Relaxed point defects in SbV5Zn6Li6O24 (P1)

Each is one defect in a periodic cell, named by the atoms that it adds and removes. Nearby atoms may have rearranged, and its site needn't be the most stable one. Unless it was free, the lattice is the bulk crystal's, which may come from another functional.

One O vacancy (Li12O47Sb2V10Zn12), relaxed in PBEsol:
83
Lattice="-6.0958 3.6808 -7.4788 5.4132 -4.7154 -7.4842 4.733 -17.8233 -14.9683" pbc="T T T"
O 2.442 -17.383 -27.159
Zn 3.025 -17.492 -25.325
O 3.642 -15.834 -24.512
Li 5.784 -18.542 -23.927
V 4.13 -15.92 -22.858
O 5.443 -17.026 -22.735
O 1.325 -13.868 -22.654
O 4.627 -14.402 -22.261
O 0.608 -11.221 -22.136
V 1.864 -12.38 -21.991
O 2.834 -16.515 -21.913
Li 1.147 -15.587 -21.659
Zn 0.282 -9.743 -20.929
Sb 8.7 -19.487 -20.707
O 7.071 -18.568 -20.508
Li 5.27 -14.225 -20.378
O 2.281 -12.545 -20.328
O 0.776 -15.16 -19.762
O 4.273 -17.893 -19.54
O 1.573 -9.511 -19.479
O 3.909 -15.127 -19.284
Zn 2.289 -14.111 -19.151
Li 2.506 -11.104 -19.094
V 4.052 -16.608 -18.429
V 1.331 -8.195 -18.377
Li -1.617 -9.493 -18.173
O 8.24 -16.832 -18.125
O 3.545 -11.016 -17.508
O -0.133 -8.439 -17.527
O 5.335 -16.502 -17.303
O 2.128 -13.384 -17.342
O 2.613 -8.081 -17.257
O -0.588 -4.98 -17.332
Zn 6.879 -17.668 -17.046
O 4.904 -13.319 -16.805
V 3.428 -12.495 -16.628
Li 5.248 -15.05 -15.977
Li 2.465 -6.668 -15.849
Zn -0.491 -7.977 -15.683
O -2.207 -7.065 -15.39
O 4.702 -9.173 -15.135
O 3.599 -15.338 -14.996
O 3.155 -12.13 -14.97
O 0.449 -3.613 -15.045
O 0.853 -6.9 -14.885
O 6.236 -11.754 -14.408
Li 4.506 -10.881 -14.15
Zn 1.449 -12.178 -13.968
Zn -1.169 -3.841 -14.007
Sb 0.28 -6.111 -13.217
Li -2.81 -1.27 -12.867
O 1.429 -10.738 -12.685
O -1.276 -2.511 -12.644
O 4.717 -13.771 -12.515
O 1.947 -5.457 -12.512
O 4.164 -10.372 -12.289
O 0.144 -7.746 -12.187
O -4.231 -2.018 -11.77
Zn 5.671 -9.333 -11.678
V 2.666 -10.632 -11.497
V -0.022 -2.345 -11.467
Li 1.828 -4.867 -10.728
O 0.124 -3.849 -10.646
Zn 0.954 -7.959 -10.487
O 2.349 -9.348 -10.408
O -0.334 -1.068 -10.373
O 3.262 -3.751 -10.093
O 1.694 -6.433 -9.504
Zn -1.268 -4.546 -9.494
O -3.24 -0.253 -9.32
V -4.688 0.642 -9.201
Li 3.734 -9.102 -8.998
Zn 2.871 -3.329 -8.268
O 1.193 -2.416 -8.001
V 2.158 -6.525 -7.862
O 3.421 -7.7 -7.67
O 2.714 -5.016 -7.286
O -1.36 -1.778 -7.193
V -0.132 -2.954 -7.043
Zn -1.849 -0.369 -5.943
O 0.347 -3.104 -5.404
Li 0.911 -1.453 -4.486
O 1.6 -1.607 -2.646
